Relaxed structures: R3m CsGeI3(11-20) on Fm-3m RbI(110)

3 cells of CsGeI3(11-20) on 4 of RbI(110), with [0001] along [1-10]; the film is strained by +1.3% and −1.6% in the plane and +0.1% along its normal. The learned potential PET-MAD placed the film on the substrate, for up to three pairs of terminations. DFT then relaxed up to 6 Å on each side of the interface, with the rest of the substrate held and the rest of the film rigid, and the same atoms of each slab alone.

The interface (18 Cs, 18 Ge, 82 I and 28 Rb atoms), relaxed in r2SCAN+rVV10:
146
Lattice="10.3452 0 0 0 14.6303 0 0 0 56" pbc="T T F"
I 0.001 3.662 6.778
I 5.173 3.662 6.778
I 0.001 10.977 6.778
I 5.173 10.977 6.778
Rb 0.002 0 6.854
Rb 5.174 0 6.854
Rb 0.002 7.315 6.854
Rb 5.174 7.315 6.854
I 2.585 0.004 9.294
I 7.758 0.004 9.294
Rb 2.589 3.661 9.304
Rb 7.762 3.661 9.304
I 2.585 7.319 9.294
I 7.758 7.319 9.294
Rb 2.589 10.976 9.304
Rb 7.762 10.976 9.304
Rb 0 0 11.925
Rb 5.173 0 11.925
I 0 3.658 11.925
I 5.173 3.658 11.925
Rb 0 7.315 11.925
Rb 5.173 7.315 11.925
I 0 10.973 11.925
I 5.173 10.973 11.925
I 2.586 0 14.511
I 7.759 0 14.511
Rb 2.586 3.658 14.511
Rb 7.759 3.658 14.511
I 2.586 7.315 14.511
I 7.759 7.315 14.511
Rb 2.586 10.973 14.511
Rb 7.759 10.973 14.511
Rb 0 0 17.098
Rb 5.173 0 17.098
I 0 3.658 17.098
I 5.173 3.658 17.098
Rb 0 7.315 17.098
Rb 5.173 7.315 17.098
I 0 10.973 17.098
I 5.173 10.973 17.098
I 2.697 14.625 19.633
I 7.647 14.578 19.583
Rb 7.759 3.66 19.697
I 2.604 7.334 19.741
I 7.808 7.328 19.747
Rb 2.514 10.968 19.675
Rb 2.662 3.676 19.802
Rb 7.766 10.94 19.834
Rb 10.302 0.054 21.789
I 10.317 3.646 22.159
Rb 5.227 7.257 22.214
Rb 5.222 14.629 22.221
I 0.086 11.092 22.348
I 5.348 3.548 22.407
Rb 0.07 7.318 22.363
I 4.901 10.988 22.402
I 2.921 5.658 24.607
I 7.591 9.063 24.648
I 0.19 0.273 25.203
Ge 5.529 10.808 25.335
I 6.583 13.359 25.421
Ge 8.453 1.646 26.308
Ge 1.288 6.875 26.412
I 2.607 9.247 26.424
I 9.521 4.149 26.537
Cs 2.748 2.369 26.769
Cs 9.734 11.491 26.754
Cs 6.004 6.625 26.96
I 6.067 10.462 28.342
I 5.99 3.148 28.601
I 2.449 5.759 28.637
I 2.618 13.05 28.609
I 9.439 7.993 28.654
I 9.133 0.72 28.773
I 2.472 1.906 30.671
Cs 9.44 4.341 30.67
Ge 4.574 4.378 30.675
I 5.921 6.782 30.671
Cs 2.543 9.217 30.67
Ge 8.022 9.255 30.675
I 9.369 11.659 30.671
Ge 1.125 14.132 30.675
Cs 5.992 14.094 30.67
I 5.961 3.104 32.716
I 9.409 7.98 32.716
I 2.512 12.857 32.716
I 9.404 0.665 32.797
I 2.507 5.542 32.797
I 5.955 10.418 32.797
Cs 2.543 1.902 34.844
Ge 8.022 1.94 34.849
I 9.369 4.344 34.846
Ge 1.125 6.817 34.849
Cs 5.992 6.779 34.844
I 2.472 9.221 34.846
Ge 4.574 11.694 34.849
Cs 9.44 11.656 34.844
I 5.921 14.097 34.846
I 9.409 0.665 36.891
I 2.512 5.542 36.891
I 5.961 10.419 36.891
I 5.955 3.103 36.971
I 9.404 7.98 36.971
I 2.507 12.857 36.971
I 2.472 1.906 39.02
Cs 9.44 4.341 39.019
Ge 4.574 4.378 39.024
I 5.921 6.782 39.02
Cs 2.543 9.217 39.019
Ge 8.022 9.255 39.024
I 9.369 11.659 39.02
Ge 1.125 14.132 39.024
Cs 5.992 14.094 39.019
I 9.404 0.665 41.145
I 5.961 3.104 41.065
I 2.507 5.542 41.145
I 9.409 7.98 41.065
I 5.955 10.418 41.145
I 2.512 12.857 41.065
Cs 2.543 1.902 43.193
Ge 8.022 1.94 43.198
I 9.369 4.344 43.194
Ge 1.125 6.817 43.198
Cs 5.992 6.779 43.193
I 2.472 9.221 43.194
Ge 4.574 11.694 43.198
Cs 9.44 11.656 43.193
I 5.921 14.097 43.194
I 5.844 3.229 45.214
I 9.293 8.105 45.214
I 2.396 12.982 45.214
I 9.396 0.78 45.329
I 2.5 5.656 45.329
I 5.948 10.533 45.329
Cs 9.46 4.432 47.053
Cs 2.563 9.309 47.053
Cs 6.011 14.186 47.053
I 2.544 1.808 47.529
I 5.993 6.685 47.529
I 9.441 11.561 47.529
Ge 4.838 4.146 47.607
Ge 8.287 9.023 47.607
Ge 1.39 13.9 47.607
I 6.62 2.845 49.19
I 10.069 7.722 49.19
I 3.172 12.599 49.19

The strained slab of R3m CsGeI3(11-20) alone (18 Cs, 18 Ge and 54 I atoms), relaxed in r2SCAN+rVV10:
90
Lattice="10.3452 0 0 0 14.6303 0 0 0 38.4" pbc="T T F"
I 10.048 0.443 6.961
I 3.151 5.315 6.962
I 6.604 10.192 6.964
Ge 8.29 1.725 8.557
Ge 1.393 6.599 8.556
I 2.563 9.11 8.647
Ge 4.843 11.477 8.557
I 9.46 4.236 8.653
I 6.015 13.989 8.652
Cs 2.556 2.008 9.079
Cs 6.002 6.885 9.079
Cs 9.456 11.762 9.077
I 5.944 3.224 10.825
I 9.393 8.102 10.824
I 2.496 12.979 10.825
I 9.285 0.792 10.935
I 2.389 5.67 10.934
I 5.837 10.544 10.936
I 2.478 1.907 12.939
Cs 9.445 4.342 12.938
Ge 4.579 4.38 12.943
I 5.926 6.784 12.939
Cs 2.549 9.219 12.938
Ge 8.027 9.257 12.943
I 9.374 11.661 12.939
Ge 1.131 14.134 12.943
Cs 5.997 14.096 12.938
I 5.966 3.106 14.984
I 9.414 7.982 14.984
I 2.518 12.859 14.984
I 9.409 0.667 15.065
I 2.512 5.543 15.065
I 5.961 10.42 15.065
Cs 2.549 1.904 17.112
Ge 8.027 1.942 17.117
I 9.374 4.346 17.113
Ge 1.131 6.819 17.117
Cs 5.997 6.781 17.112
I 2.478 9.223 17.113
Ge 4.579 11.695 17.117
Cs 9.445 11.658 17.112
I 5.926 14.099 17.113
I 9.414 0.667 19.159
I 5.961 3.105 19.239
I 2.518 5.544 19.159
I 9.409 7.982 19.239
I 5.966 10.421 19.159
I 2.512 12.859 19.239
I 2.478 1.907 21.288
Cs 9.445 4.342 21.287
Ge 4.579 4.38 21.292
I 5.926 6.784 21.288
Cs 2.549 9.219 21.287
Ge 8.027 9.257 21.292
I 9.374 11.661 21.288
Ge 1.131 14.134 21.292
Cs 5.997 14.096 21.287
I 5.966 3.106 23.333
I 9.414 7.982 23.333
I 2.518 12.859 23.333
I 9.409 0.667 23.413
I 2.512 5.543 23.413
I 5.961 10.42 23.413
Cs 2.549 1.904 25.461
Ge 8.027 1.942 25.466
I 9.374 4.346 25.462
Ge 1.131 6.819 25.466
Cs 5.997 6.781 25.461
I 2.478 9.223 25.462
Ge 4.579 11.695 25.466
Cs 9.445 11.658 25.461
I 5.926 14.099 25.462
I 5.849 3.231 27.482
I 9.298 8.107 27.482
I 2.401 12.984 27.482
I 9.402 0.781 27.597
I 2.505 5.658 27.597
I 5.953 10.535 27.597
Cs 9.465 4.434 29.321
Cs 2.568 9.311 29.321
Cs 6.017 14.188 29.321
I 2.549 1.81 29.797
I 5.998 6.686 29.797
I 9.446 11.563 29.797
Ge 4.844 4.148 29.875
Ge 8.292 9.025 29.875
Ge 1.395 13.902 29.875
I 6.625 2.847 31.457
I 10.074 7.724 31.457
I 3.177 12.601 31.457
